Relaxed structures from a DFT study of the reaction O-H* + O-Co(C5H5)* → (O)2Co* + CpH (later ligand exchange; following O-H* + CoCp2 → O-Co(C5H5)* + CpH; the grafted Co is bonded to one O and one OH of the surface) on amorphous SiO2 with 4.1 OH per nm²

They can include metastable forms and reference structures, such as a clean host or a free molecule. Learned potentials proposed many of the starting structures, and made any amorphous part.

A slab (C5CoH16O60Si29, net moment 1 μB), relaxed in r2SCAN+rVV10 with the first 34 atoms held:
111
Lattice="12.0481 0 0 -0.1842 12.0409 0 0 0 25" pbc="T T F"
H 6.495 8.504 6
H 1.397 2.37 6.221
H 5.891 4.253 6.189
H 11.44 11.547 6.236
O 0.269 11.591 6.618
O 0.771 2.226 6.933
O 8.161 3.645 7.092
H 10.633 4.226 7.212
Si 6.606 3.958 7.436
Si 6.571 8.685 7.449
Si 0.771 0.764 7.654
O 7.192 10.182 7.744
H 2.94 4.14 7.884
Si 9.444 3.98 8.027
O 5.941 2.668 8.148
O 7.549 7.546 8.092
O 5.076 8.57 8.086
O 2.237 0.405 8.21
O 6.488 5.182 8.481
O 9.145 0.083 8.704
O 11.695 0.874 8.784
O 9.067 5.368 8.81
O 3.884 10.753 8.875
O 9.703 2.679 8.951
Si 7.654 6.183 8.968
Si 7.948 10.878 9.001
Si 3.326 0.06 9.347
Si 10.2 1.178 9.301
Si 4.285 9.267 9.312
O 8.806 9.659 9.647
O 2.968 8.441 9.835
O 6.863 11.426 10.101
O 5.329 9.28 10.562
O 2.308 11.819 10.685
Si 3.017 4.294 9.327
O 3.018 5.89 9.455
O 4.471 1.164 9.661
Si 5.366 2.516 9.668
O 4.385 3.748 9.987
O 1.809 3.583 10.145
O 7.332 6.425 10.537
Si 2.847 7.018 10.567
O 6.53 2.631 10.804
O 10.358 1.099 10.901
Si 9.189 9.486 11.22
O 1.397 6.778 11.257
O 10.67 10.019 11.504
O 11.741 3.274 11.554
O 4.126 7.029 11.579
Si 1.311 3.306 11.664
O 9.007 7.974 11.729
Si 7.103 11.505 11.707
O 9.049 3.195 11.755
Si 10.454 2.372 11.905
Si 4.963 8.396 11.909
O 7.979 0.873 12.01
Si 7.618 2.444 11.995
Si 7.668 7.086 11.967
Si 2.007 0.282 12.138
O 8.16 10.364 12.107
O 1.965 1.915 12.217
O 0.322 11.806 12.358
O 6.408 7.986 12.49
O 1.713 4.57 12.628
Si 1.162 6.106 12.721
O 5.858 11.377 12.737
Si 11.43 10.589 12.809
O 3.989 9.254 12.865
O 7.965 6.054 13.163
O 11.697 6.11 13.315
O 2.741 11.601 13.267
O 10.698 1.849 13.408
O 0.239 9.335 13.353
O 7.152 2.764 13.508
O 1.938 7.169 13.691
O 10.391 11.232 13.899
Si 3.355 10.264 13.96
Si 1.141 8.438 14.362
Si 5.918 11.35 14.389
Si 10.292 0.708 14.468
H 8.006 10.638 14.687
O 8.715 0.863 14.772
Si 8.186 6.372 14.751
Si 7.416 1.879 14.874
Si 11.307 6.422 14.892
O 2.281 9.461 14.885
O 7.11 10.34 14.884
O 4.551 10.709 14.94
O 6.206 0.797 14.975
O 9.741 6.75 14.951
H 7.164 8.583 15.036
H 3.546 6.52 15.292
O 7.262 7.642 15.284
O 0.103 7.739 15.392
O 7.578 5.298 15.748
O 11.21 1.01 15.766
H 11.374 4.333 15.757
O 11.757 5.208 15.852
H 7.542 3.81 16.013
O 7.517 2.809 16.15
C 4.092 6.424 16.217
H 4.486 4.237 16.368
Co 6.165 6.432 16.391
H 11.01 0.584 16.6
C 4.579 5.228 16.788
H 4.421 8.55 16.84
C 4.559 7.497 17.045
C 5.287 5.551 18.002
C 5.24 6.954 18.176
H 5.791 4.839 18.637
H 5.696 7.52 18.973

A slab (C5CoH16O60Si29, net moment 1 μB), relaxed in r2SCAN+rVV10 with the first 34 atoms held:
111
Lattice="12.0481 0 0 -0.1842 12.0409 0 0 0 25" pbc="T T F"
H 6.495 8.504 6
H 1.397 2.37 6.221
H 5.891 4.253 6.189
H 11.44 11.547 6.235
O 0.269 11.591 6.618
O 0.771 2.226 6.933
O 8.161 3.645 7.092
H 10.633 4.226 7.212
Si 6.606 3.958 7.436
Si 6.571 8.685 7.449
Si 0.771 0.764 7.654
O 7.192 10.182 7.744
H 2.94 4.14 7.884
Si 9.444 3.98 8.027
O 5.941 2.668 8.148
O 7.549 7.546 8.092
O 5.076 8.57 8.086
O 2.237 0.405 8.21
O 6.488 5.182 8.481
O 9.145 0.083 8.704
O 11.695 0.874 8.784
O 9.067 5.368 8.81
O 3.884 10.753 8.875
O 9.703 2.679 8.951
Si 7.654 6.183 8.968
Si 7.948 10.878 9.001
Si 3.326 0.06 9.347
Si 10.2 1.178 9.301
Si 4.285 9.267 9.312
O 8.806 9.659 9.647
O 2.968 8.441 9.835
O 6.863 11.426 10.101
O 5.329 9.28 10.562
O 2.308 11.819 10.685
Si 3.022 4.296 9.33
O 3.014 5.891 9.464
O 4.47 1.166 9.662
Si 5.366 2.515 9.666
O 4.393 3.752 9.99
O 1.822 3.579 10.153
O 7.334 6.421 10.538
Si 2.844 7.021 10.575
O 6.536 2.619 10.8
O 10.361 1.093 10.9
Si 9.188 9.469 11.218
O 1.4 6.783 11.275
O 11.748 3.27 11.541
O 10.672 10.004 11.495
O 4.128 7.031 11.583
O 9.062 3.187 11.744
Si 1.314 3.307 11.669
O 9.005 7.961 11.728
Si 7.107 11.497 11.702
Si 10.468 2.366 11.904
Si 4.966 8.399 11.91
O 7.988 0.862 12.021
Si 7.637 2.436 11.976
Si 7.666 7.069 11.982
Si 2.008 0.277 12.142
O 8.163 10.356 12.106
O 1.965 1.912 12.226
O 0.325 11.792 12.364
O 6.41 7.993 12.48
O 1.703 4.571 12.638
Si 1.159 6.113 12.741
O 5.856 11.38 12.725
Si 11.43 10.571 12.801
O 3.988 9.258 12.864
O 7.933 6.04 13.178
O 11.698 6.124 13.336
O 2.749 11.605 13.272
O 10.724 1.835 13.399
O 0.239 9.322 13.351
O 7.174 2.753 13.496
O 1.949 7.161 13.715
O 10.37 11.215 13.876
H 4.781 5.922 14.036
Si 3.359 10.262 13.966
H 4.214 3.282 14.058
Si 1.143 8.432 14.371
Si 5.932 11.325 14.375
Si 10.335 0.695 14.462
H 8.018 10.53 14.46
O 8.771 0.927 14.813
Si 7.425 1.84 14.828
Si 8.129 6.386 14.793
O 7.152 10.359 14.849
C 4.322 3.926 14.917
C 4.616 5.307 14.909
Si 11.225 6.467 14.889
O 9.687 6.875 14.919
O 2.274 9.471 14.886
O 4.561 10.711 14.939
O 6.216 0.784 14.963
H 7.205 8.499 15.006
O 7.152 7.574 15.279
O 0.1 7.742 15.4
O 11.288 0.935 15.744
O 7.82 5.105 15.677
O 11.428 5.179 15.845
Co 6.115 4.34 15.909
H 0.257 4.82 15.99
O 7.43 2.808 16.14
H 8.073 3.585 16.056
C 4.278 3.514 16.289
C 4.708 5.756 16.277
H 11.274 0.307 16.466
H 4.161 2.493 16.625
H 4.978 6.755 16.581
C 4.448 4.651 17.128
H 4.464 4.653 18.206

A slab (C5CoH16O60Si29, net moment 1 μB), relaxed in r2SCAN+rVV10 with the first 34 atoms held:
111
Lattice="12.0481 0 0 -0.1842 12.0409 0 0 0 25" pbc="T T F"
H 6.495 8.504 6
H 1.397 2.37 6.221
H 5.891 4.253 6.189
H 11.44 11.547 6.236
O 0.269 11.59 6.618
O 0.771 2.226 6.933
O 8.161 3.645 7.092
H 10.634 4.226 7.212
Si 6.606 3.958 7.436
Si 6.571 8.685 7.449
Si 0.771 0.764 7.654
O 7.192 10.182 7.744
H 2.94 4.14 7.884
Si 9.444 3.98 8.027
O 5.941 2.668 8.148
O 7.549 7.546 8.092
O 5.076 8.57 8.086
O 2.237 0.405 8.21
O 6.488 5.182 8.481
O 9.145 0.083 8.704
O 11.695 0.874 8.784
O 9.067 5.368 8.81
O 3.884 10.753 8.875
O 9.703 2.679 8.951
Si 7.654 6.183 8.968
Si 7.948 10.878 9
Si 3.326 0.06 9.346
Si 10.2 1.178 9.301
Si 4.285 9.267 9.312
O 8.806 9.659 9.647
O 2.968 8.441 9.835
O 6.863 11.426 10.101
O 5.329 9.28 10.562
O 2.308 11.819 10.685
Si 3.018 4.295 9.331
O 3.02 5.892 9.463
O 4.47 1.164 9.66
Si 5.366 2.513 9.666
O 4.385 3.745 9.991
O 1.81 3.595 10.158
O 7.332 6.41 10.543
Si 2.848 7.02 10.573
O 6.541 2.624 10.787
O 10.37 1.097 10.9
Si 9.19 9.478 11.22
O 1.402 6.781 11.273
O 10.676 9.999 11.51
O 11.741 3.276 11.566
O 4.125 7.035 11.588
Si 1.308 3.312 11.675
O 9.003 7.962 11.721
Si 7.11 11.502 11.706
O 9.059 3.191 11.75
Si 10.459 2.363 11.915
Si 4.959 8.407 11.911
O 7.997 0.867 11.997
Si 7.628 2.436 11.978
Si 7.658 7.087 11.969
Si 2.009 0.282 12.14
O 8.162 10.356 12.104
O 1.963 1.917 12.223
O 0.333 11.787 12.363
O 6.403 7.995 12.482
O 1.706 4.574 12.649
Si 1.176 6.12 12.743
O 5.865 11.385 12.736
Si 11.433 10.575 12.815
O 3.986 9.269 12.862
O 7.932 6.085 13.208
O 11.713 6.137 13.347
O 2.755 11.621 13.269
O 10.703 1.829 13.412
O 0.236 9.317 13.368
O 7.14 2.764 13.475
O 1.966 7.172 13.71
O 10.391 11.227 13.892
Si 3.369 10.283 13.964
H 4.333 3.259 14.317
H 4.77 5.91 14.309
Si 1.171 8.447 14.373
Si 5.927 11.377 14.391
Si 10.282 0.689 14.477
O 8.71 0.903 14.774
Si 8.176 6.563 14.756
H 8.023 10.715 14.769
Si 7.405 1.912 14.871
Si 11.236 6.529 14.875
O 9.718 7.038 14.86
O 2.292 9.486 14.887
O 7.125 10.393 14.904
O 4.564 10.727 14.939
O 6.184 0.834 14.955
H 7.16 8.609 15.061
C 4.443 3.893 15.184
C 4.677 5.28 15.181
O 7.157 7.664 15.297
O 0.155 7.736 15.424
O 11.166 0.811 15.826
H 8.499 4.509 15.774
O 11.272 5.227 15.842
O 7.928 5.301 15.777
H 0.069 4.824 16.05
O 7.523 2.891 16.098
Co 6.258 4.303 16.103
H 10.869 1.431 16.495
C 4.832 5.709 16.55
C 4.477 3.448 16.553
H 4.395 2.422 16.878
H 5.075 6.713 16.86
C 4.657 4.587 17.394
H 4.736 4.578 18.469

A slab (C5CoH16O60Si29, net moment 1 μB), relaxed in r2SCAN+rVV10 with the first 34 atoms held:
111
Lattice="12.0481 0 0 -0.1842 12.0409 0 0 0 25" pbc="T T F"
H 6.495 8.504 6
H 1.397 2.37 6.221
H 5.891 4.253 6.189
H 11.44 11.547 6.235
O 0.269 11.591 6.618
O 0.771 2.226 6.933
O 8.161 3.645 7.092
H 10.633 4.226 7.212
Si 6.606 3.958 7.436
Si 6.571 8.685 7.449
Si 0.771 0.764 7.654
O 7.192 10.182 7.744
H 2.94 4.14 7.884
Si 9.444 3.98 8.027
O 5.941 2.668 8.148
O 7.549 7.546 8.092
O 5.076 8.57 8.086
O 2.237 0.405 8.21
O 6.488 5.182 8.481
O 9.145 0.083 8.704
O 11.695 0.874 8.784
O 9.067 5.368 8.81
O 3.884 10.753 8.875
O 9.703 2.679 8.951
Si 7.654 6.183 8.968
Si 7.948 10.878 9.001
Si 3.326 0.06 9.347
Si 10.2 1.178 9.301
Si 4.285 9.267 9.312
O 8.806 9.659 9.647
O 2.968 8.441 9.835
O 6.863 11.426 10.101
O 5.329 9.28 10.562
O 2.308 11.819 10.685
Si 3.018 4.295 9.331
O 3.019 5.891 9.463
O 4.47 1.165 9.66
Si 5.367 2.513 9.666
O 4.386 3.746 9.99
O 1.811 3.594 10.158
O 7.332 6.41 10.543
Si 2.847 7.021 10.573
O 6.541 2.623 10.787
O 10.369 1.097 10.9
Si 9.19 9.479 11.22
O 1.402 6.782 11.274
O 10.676 10 11.51
O 11.742 3.275 11.565
O 4.125 7.035 11.588
O 9.058 3.191 11.75
Si 1.308 3.311 11.675
O 9.003 7.963 11.721
Si 7.11 11.502 11.706
Si 10.459 2.363 11.914
Si 4.959 8.407 11.911
O 7.997 0.866 12
Si 7.628 2.435 11.979
Si 7.658 7.087 11.969
Si 2.009 0.282 12.14
O 8.162 10.356 12.104
O 1.963 1.917 12.223
O 0.332 11.788 12.364
O 6.403 7.995 12.482
O 1.706 4.574 12.648
Si 1.176 6.12 12.744
O 5.864 11.383 12.734
Si 11.431 10.577 12.815
O 3.985 9.268 12.862
O 7.933 6.084 13.207
O 11.713 6.136 13.349
O 2.756 11.621 13.27
O 10.703 1.831 13.412
O 0.235 9.319 13.369
O 7.14 2.765 13.476
O 1.965 7.173 13.711
O 10.387 11.229 13.891
Si 3.37 10.283 13.964
H 4.328 3.199 14.334
H 4.743 5.854 14.255
Si 1.169 8.448 14.373
Si 5.928 11.374 14.389
Si 10.283 0.691 14.478
O 8.713 0.91 14.779
Si 8.173 6.558 14.757
H 8.026 10.709 14.752
Si 7.403 1.913 14.872
Si 11.24 6.524 14.88
O 9.719 7.02 14.87
O 2.292 9.487 14.887
O 7.128 10.392 14.9
O 4.565 10.724 14.939
O 6.184 0.832 14.952
C 4.653 5.246 15.143
H 7.163 8.609 15.057
C 4.431 3.858 15.184
O 7.16 7.665 15.295
O 0.153 7.738 15.425
O 11.173 0.807 15.822
H 8.471 4.497 15.775
O 11.296 5.224 15.848
O 7.91 5.298 15.776
O 7.51 2.893 16.099
Co 6.239 4.301 16.097
H 0.102 4.851 16.076
H 10.894 1.44 16.487
C 4.803 5.71 16.501
C 4.46 3.449 16.565
H 5.042 6.724 16.785
H 4.38 2.431 16.917
C 4.629 4.61 17.375
H 4.703 4.632 18.451

A slab (CoH10O60Si29, net moment 3 μB), relaxed in r2SCAN+rVV10 with the first 34 atoms held:
100
Lattice="12.0481 0 0 -0.1842 12.0409 0 0 0 25" pbc="T T F"
H 6.495 8.504 6
H 1.397 2.37 6.221
H 5.891 4.253 6.189
H 11.44 11.547 6.235
O 0.269 11.591 6.618
O 0.771 2.226 6.933
O 8.161 3.645 7.092
H 10.633 4.226 7.212
Si 6.606 3.958 7.436
Si 6.571 8.685 7.449
Si 0.771 0.764 7.654
O 7.192 10.182 7.744
H 2.94 4.14 7.884
Si 9.444 3.98 8.027
O 5.941 2.668 8.148
O 7.549 7.546 8.092
O 5.076 8.57 8.086
O 2.237 0.405 8.21
O 6.488 5.182 8.481
O 9.145 0.083 8.704
O 11.695 0.874 8.784
O 9.067 5.368 8.81
O 3.884 10.753 8.875
O 9.703 2.679 8.951
Si 7.654 6.183 8.968
Si 7.948 10.878 9.001
Si 3.326 0.06 9.347
Si 10.2 1.178 9.301
Si 4.285 9.267 9.312
O 8.806 9.659 9.647
O 2.968 8.441 9.835
O 6.863 11.426 10.101
O 5.329 9.28 10.562
O 2.308 11.819 10.685
Si 3.003 4.292 9.332
O 2.996 5.889 9.46
O 4.472 1.163 9.658
Si 5.363 2.516 9.672
O 4.376 3.745 9.987
O 1.792 3.594 10.158
O 7.294 6.46 10.516
Si 2.849 7.019 10.573
O 6.516 2.618 10.826
O 10.328 1.095 10.905
Si 9.212 9.484 11.21
O 1.415 6.797 11.296
O 10.695 10.01 11.49
O 11.717 3.265 11.569
O 4.146 7.019 11.564
Si 1.287 3.312 11.677
O 9.004 7.971 11.716
Si 7.098 11.473 11.705
O 9.016 3.165 11.803
Si 10.433 2.354 11.933
Si 7.655 7.105 11.939
Si 4.956 8.399 11.908
Si 7.58 2.426 12.044
Si 2.017 0.287 12.144
O 7.92 0.849 12.086
O 8.193 10.364 12.099
O 1.956 1.921 12.217
O 0.337 11.801 12.384
O 6.395 7.968 12.526
O 1.689 4.576 12.645
O 5.853 11.226 12.702
Si 1.182 6.127 12.762
O 3.938 9.234 12.836
Si 11.424 10.592 12.813
O 7.966 5.979 13.048
O 0.235 9.33 13.345
O 2.783 11.627 13.262
O 10.699 1.809 13.417
O 11.722 6.164 13.364
O 7.086 2.755 13.554
O 1.964 7.183 13.738
Si 3.369 10.272 13.948
O 10.343 11.224 13.869
Si 1.165 8.477 14.366
H 8.014 10.267 14.415
Si 5.972 11.194 14.355
Si 10.283 0.684 14.499
Si 8.542 5.982 14.549
O 9.717 7.074 14.743
O 6.212 0.66 14.874
O 8.752 1.013 14.896
Si 7.328 1.818 14.902
Si 11.269 6.587 14.897
O 2.277 9.517 14.883
O 7.16 10.218 14.857
O 4.59 10.608 14.93
O 8.953 4.569 15.16
O 0.14 7.819 15.435
H 6.567 6.941 15.46
O 7.26 6.292 15.617
O 11.256 0.727 15.788
H 10.679 4.741 15.837
O 11.429 5.356 15.926
O 7.076 2.666 16.237
Co 7.396 4.405 16.262
H 11.23 1.496 16.359

A slab (CoH10O60Si29, net moment 3 μB), relaxed in r2SCAN+rVV10 with the first 34 atoms held:
100
Lattice="12.0481 0 0 -0.1842 12.0409 0 0 0 25" pbc="T T F"
H 6.495 8.504 6
H 1.397 2.37 6.221
H 5.891 4.253 6.189
H 11.44 11.547 6.235
O 0.269 11.591 6.618
O 0.771 2.226 6.933
O 8.161 3.645 7.092
H 10.633 4.226 7.212
Si 6.606 3.958 7.436
Si 6.571 8.685 7.449
Si 0.771 0.764 7.654
O 7.192 10.182 7.744
H 2.94 4.14 7.884
Si 9.444 3.98 8.027
O 5.941 2.668 8.148
O 7.549 7.546 8.092
O 5.076 8.57 8.086
O 2.237 0.405 8.21
O 6.488 5.182 8.481
O 9.145 0.083 8.704
O 11.695 0.874 8.784
O 9.067 5.368 8.81
O 3.884 10.753 8.875
O 9.703 2.679 8.951
Si 7.654 6.183 8.968
Si 7.948 10.878 9.001
Si 3.326 0.06 9.347
Si 10.2 1.178 9.301
Si 4.285 9.267 9.312
O 8.806 9.659 9.647
O 2.968 8.441 9.835
O 6.863 11.426 10.101
O 5.329 9.28 10.562
O 2.308 11.819 10.685
Si 3.003 4.292 9.332
O 2.998 5.889 9.46
O 4.472 1.163 9.658
Si 5.364 2.515 9.672
O 4.376 3.745 9.987
O 1.792 3.595 10.158
O 7.295 6.46 10.517
Si 2.85 7.019 10.572
O 6.516 2.618 10.826
O 10.329 1.096 10.905
Si 9.213 9.484 11.21
O 1.415 6.796 11.295
O 10.696 10.01 11.489
O 11.717 3.266 11.571
O 4.146 7.019 11.564
Si 1.288 3.312 11.677
O 9.005 7.971 11.716
Si 7.098 11.473 11.705
O 9.016 3.165 11.805
Si 10.434 2.354 11.934
Si 7.654 7.107 11.939
Si 4.956 8.399 11.908
Si 7.58 2.425 12.045
Si 2.018 0.287 12.144
O 7.921 0.848 12.085
O 8.194 10.363 12.099
O 1.956 1.921 12.217
O 0.339 11.799 12.385
O 6.395 7.971 12.525
O 1.691 4.576 12.645
O 5.854 11.226 12.702
Si 1.184 6.126 12.762
O 3.938 9.235 12.835
Si 11.426 10.589 12.812
O 7.964 5.982 13.05
O 0.235 9.327 13.344
O 2.785 11.628 13.263
O 10.701 1.808 13.418
O 11.724 6.163 13.364
O 7.084 2.751 13.555
O 1.966 7.182 13.737
Si 3.369 10.272 13.948
O 10.344 11.221 13.868
Si 1.166 8.476 14.365
H 8.009 10.256 14.401
Si 5.973 11.191 14.355
Si 10.285 0.681 14.498
Si 8.543 5.983 14.55
O 9.719 7.074 14.742
O 6.214 0.656 14.878
O 8.753 1.01 14.894
Si 7.33 1.815 14.903
Si 11.271 6.585 14.897
O 2.276 9.517 14.882
O 7.16 10.214 14.855
O 4.59 10.606 14.93
O 8.953 4.567 15.155
O 0.142 7.817 15.435
H 6.594 6.967 15.499
O 7.268 6.29 15.624
O 11.258 0.722 15.787
H 10.683 4.737 15.834
O 11.43 5.355 15.926
O 7.081 2.661 16.239
H 11.245 1.497 16.35
Co 7.406 4.399 16.266

A slab (CoH10O60Si29, net moment 3 μB), relaxed in r2SCAN+rVV10 with the first 34 atoms held:
100
Lattice="12.0481 0 0 -0.1842 12.0409 0 0 0 25" pbc="T T F"
H 6.495 8.504 6
H 1.397 2.37 6.221
H 5.891 4.253 6.189
H 11.44 11.547 6.235
O 0.269 11.591 6.618
O 0.771 2.226 6.933
O 8.161 3.645 7.092
H 10.633 4.226 7.212
Si 6.606 3.958 7.436
Si 6.571 8.685 7.449
Si 0.771 0.764 7.654
O 7.192 10.182 7.744
H 2.94 4.14 7.884
Si 9.444 3.98 8.027
O 5.941 2.668 8.148
O 7.549 7.546 8.092
O 5.076 8.57 8.086
O 2.237 0.405 8.21
O 6.488 5.182 8.481
O 9.145 0.083 8.704
O 11.695 0.874 8.784
O 9.067 5.368 8.81
O 3.884 10.753 8.875
O 9.703 2.679 8.951
Si 7.654 6.183 8.968
Si 7.948 10.878 9.001
Si 3.326 0.06 9.347
Si 10.2 1.178 9.301
Si 4.285 9.267 9.312
O 8.806 9.659 9.647
O 2.968 8.441 9.835
O 6.863 11.426 10.101
O 5.329 9.28 10.562
O 2.308 11.819 10.685
Si 3 4.29 9.332
O 2.982 5.887 9.466
O 4.47 1.165 9.658
Si 5.363 2.517 9.672
O 4.374 3.747 9.985
O 1.789 3.585 10.154
O 7.306 6.464 10.519
Si 2.847 7.02 10.576
O 6.514 2.62 10.826
O 10.333 1.103 10.904
Si 9.216 9.49 11.209
O 1.416 6.8 11.313
O 10.696 10.027 11.486
O 11.72 3.273 11.581
O 4.148 7.016 11.563
Si 1.291 3.308 11.676
O 9.016 7.978 11.72
Si 7.1 11.473 11.705
O 9.012 3.166 11.811
Si 10.432 2.359 11.936
Si 7.666 7.11 11.944
Si 4.961 8.395 11.906
Si 7.576 2.423 12.048
Si 2.025 0.287 12.146
O 7.925 0.848 12.074
O 8.196 10.366 12.1
O 1.962 1.92 12.218
O 0.349 11.798 12.396
O 6.399 7.97 12.522
O 1.718 4.569 12.641
O 5.858 11.222 12.705
Si 1.2 6.113 12.773
O 3.936 9.23 12.829
Si 11.429 10.593 12.814
O 7.986 5.996 13.056
O 0.236 9.317 13.324
O 2.801 11.632 13.26
O 10.703 1.8 13.412
O 11.751 6.107 13.408
O 7.063 2.733 13.553
O 1.969 7.177 13.753
Si 3.379 10.272 13.941
O 10.361 11.217 13.886
Si 1.169 8.485 14.355
H 8.025 10.273 14.426
Si 5.979 11.182 14.358
Si 10.282 0.685 14.498
Si 8.573 5.908 14.551
O 9.761 6.978 14.806
O 6.206 0.644 14.885
O 8.741 0.986 14.872
Si 7.324 1.804 14.905
Si 11.318 6.555 14.932
O 2.275 9.527 14.873
O 7.167 10.205 14.858
O 4.598 10.587 14.929
O 8.942 4.465 15.082
O 0.145 7.844 15.437
H 6.668 6.938 15.552
O 7.326 6.244 15.654
O 11.239 0.766 15.8
O 11.577 5.357 15.995
H 11.229 1.591 16.289
O 7.078 2.628 16.253
Co 7.481 4.353 16.288
H 0.191 5.548 16.662

A slab (CoH10O60Si29, net moment 3 μB), relaxed in r2SCAN+rVV10 with the first 34 atoms held:
100
Lattice="12.0481 0 0 -0.1842 12.0409 0 0 0 25" pbc="T T F"
H 6.495 8.504 6
H 1.397 2.37 6.221
H 5.891 4.253 6.189
H 11.44 11.547 6.236
O 0.269 11.59 6.618
O 0.771 2.226 6.933
O 8.161 3.645 7.092
H 10.634 4.226 7.212
Si 6.606 3.958 7.436
Si 6.571 8.685 7.449
Si 0.771 0.764 7.654
O 7.192 10.182 7.744
H 2.94 4.14 7.884
Si 9.444 3.98 8.027
O 5.941 2.668 8.148
O 7.549 7.546 8.092
O 5.076 8.57 8.086
O 2.237 0.405 8.21
O 6.488 5.182 8.481
O 9.145 0.083 8.704
O 11.695 0.874 8.784
O 9.067 5.368 8.81
O 3.884 10.753 8.875
O 9.703 2.679 8.951
Si 7.654 6.183 8.968
Si 7.948 10.878 9
Si 3.326 0.06 9.346
Si 10.2 1.178 9.301
Si 4.285 9.267 9.312
O 8.806 9.659 9.647
O 2.968 8.441 9.835
O 6.863 11.426 10.101
O 5.329 9.28 10.562
O 2.308 11.819 10.685
Si 3.007 4.292 9.331
O 3.005 5.889 9.454
O 4.471 1.163 9.659
Si 5.365 2.515 9.673
O 4.376 3.743 9.988
O 1.793 3.602 10.161
O 7.31 6.459 10.519
Si 2.862 7.018 10.568
O 6.514 2.62 10.829
O 10.333 1.096 10.905
Si 9.21 9.482 11.209
O 1.419 6.791 11.283
O 10.692 10.018 11.482
O 11.714 3.268 11.568
O 4.151 7.016 11.564
Si 1.284 3.307 11.674
O 9.016 7.972 11.722
Si 7.095 11.473 11.706
O 9.014 3.161 11.811
Si 10.431 2.354 11.932
Si 7.666 7.099 11.949
Si 4.967 8.395 11.912
Si 7.576 2.423 12.05
Si 2.021 0.283 12.145
O 7.924 0.848 12.074
O 8.192 10.363 12.102
O 1.953 1.919 12.218
O 0.342 11.794 12.385
O 6.411 7.98 12.509
O 1.679 4.57 12.655
Si 1.182 6.124 12.742
O 5.851 11.233 12.705
O 3.936 9.23 12.83
Si 11.424 10.588 12.805
O 7.997 5.982 13.051
O 11.715 6.157 13.346
O 0.221 9.313 13.338
O 2.782 11.622 13.264
O 10.714 1.813 13.418
O 7.078 2.736 13.561
O 1.954 7.169 13.735
Si 3.375 10.265 13.945
O 10.357 11.217 13.876
H 7.961 10.195 14.288
Si 1.164 8.471 14.352
Si 5.968 11.197 14.361
Si 10.278 0.687 14.485
Si 8.441 5.972 14.603
O 9.702 6.977 14.837
O 6.182 0.665 14.889
O 8.735 0.961 14.851
Si 7.328 1.793 14.906
O 8.996 4.421 14.931
Si 11.258 6.58 14.866
O 2.266 9.514 14.873
O 7.186 10.266 14.854
O 4.584 10.608 14.932
H 9.864 4.368 15.372
O 0.131 7.803 15.421
O 7.246 6.121 15.65
O 11.242 0.922 15.768
O 11.374 5.286 15.864
H 0.184 4.902 16.057
Co 7.286 4.383 16.223
O 7.155 2.624 16.261
H 11.145 0.344 16.526

A slab (CoH10O60Si29, net moment 3 μB), relaxed in r2SCAN+rVV10 with the first 34 atoms held:
100
Lattice="12.0481 0 0 -0.1842 12.0409 0 0 0 25" pbc="T T F"
H 6.495 8.504 6
H 1.397 2.37 6.221
H 5.891 4.253 6.189
H 11.44 11.547 6.236
O 0.269 11.59 6.618
O 0.771 2.226 6.933
O 8.161 3.645 7.092
H 10.634 4.226 7.212
Si 6.606 3.958 7.436
Si 6.571 8.685 7.449
Si 0.771 0.764 7.654
O 7.192 10.182 7.744
H 2.94 4.14 7.884
Si 9.444 3.98 8.027
O 5.941 2.668 8.148
O 7.549 7.546 8.092
O 5.076 8.57 8.086
O 2.237 0.405 8.21
O 6.488 5.182 8.481
O 9.145 0.083 8.704
O 11.695 0.874 8.784
O 9.067 5.368 8.81
O 3.884 10.753 8.875
O 9.703 2.679 8.951
Si 7.654 6.183 8.968
Si 7.948 10.878 9
Si 3.326 0.06 9.346
Si 10.2 1.178 9.301
Si 4.285 9.267 9.312
O 8.806 9.659 9.647
O 2.968 8.441 9.835
O 6.863 11.426 10.101
O 5.329 9.28 10.562
O 2.308 11.819 10.685
Si 3.016 4.285 9.325
O 3.01 5.882 9.449
O 4.47 1.164 9.659
Si 5.363 2.514 9.666
O 4.387 3.748 9.99
O 1.813 3.554 10.133
O 7.328 6.392 10.545
Si 2.855 7.014 10.557
O 6.525 2.617 10.805
O 10.351 1.097 10.904
O 1.405 6.778 11.249
Si 9.191 9.483 11.216
O 10.661 10.035 11.52
O 11.751 3.265 11.556
O 4.139 7.017 11.563
O 9.032 7.951 11.636
O 9.043 3.192 11.715
Si 1.321 3.285 11.656
Si 7.095 11.485 11.712
Si 10.449 2.379 11.898
Si 4.978 8.38 11.907
Si 7.622 2.441 11.984
Si 7.703 7.081 11.958
Si 1.998 0.259 12.142
O 7.949 0.862 12.061
O 8.146 10.341 12.101
O 1.962 1.894 12.224
O 0.316 11.787 12.382
O 6.42 7.957 12.489
O 1.756 4.554 12.6
Si 1.185 6.084 12.7
O 5.837 11.334 12.727
Si 11.398 10.589 12.843
O 3.995 9.219 12.876
O 8.081 6.11 13.191
O 11.726 6.037 13.304
O 2.734 11.566 13.259
O 10.646 1.878 13.411
O 0.177 9.316 13.4
O 7.183 2.816 13.503
O 1.93 7.146 13.695
O 10.364 11.268 13.911
Si 3.34 10.228 13.96
Si 1.106 8.406 14.366
Si 5.879 11.368 14.378
Si 10.294 0.731 14.487
O 8.652 8.325 14.598
Si 8.449 6.734 14.673
H 7.92 8.963 14.662
O 6.15 0.849 14.891
O 8.723 0.95 14.865
Si 7.381 1.896 14.85
Si 11.449 6.22 14.921
O 2.255 9.429 14.876
O 4.525 10.71 14.935
O 7.12 10.491 14.962
H 7.933 10.998 15.078
O 9.874 6.121 15.156
O 0.091 7.645 15.391
O 7.317 6.259 15.729
O 11.24 0.871 15.789
O 0.058 4.997 15.767
O 7.346 2.847 16.137
H 0.945 5.127 16.107
H 11.324 1.739 16.189
Co 7.189 4.588 16.195
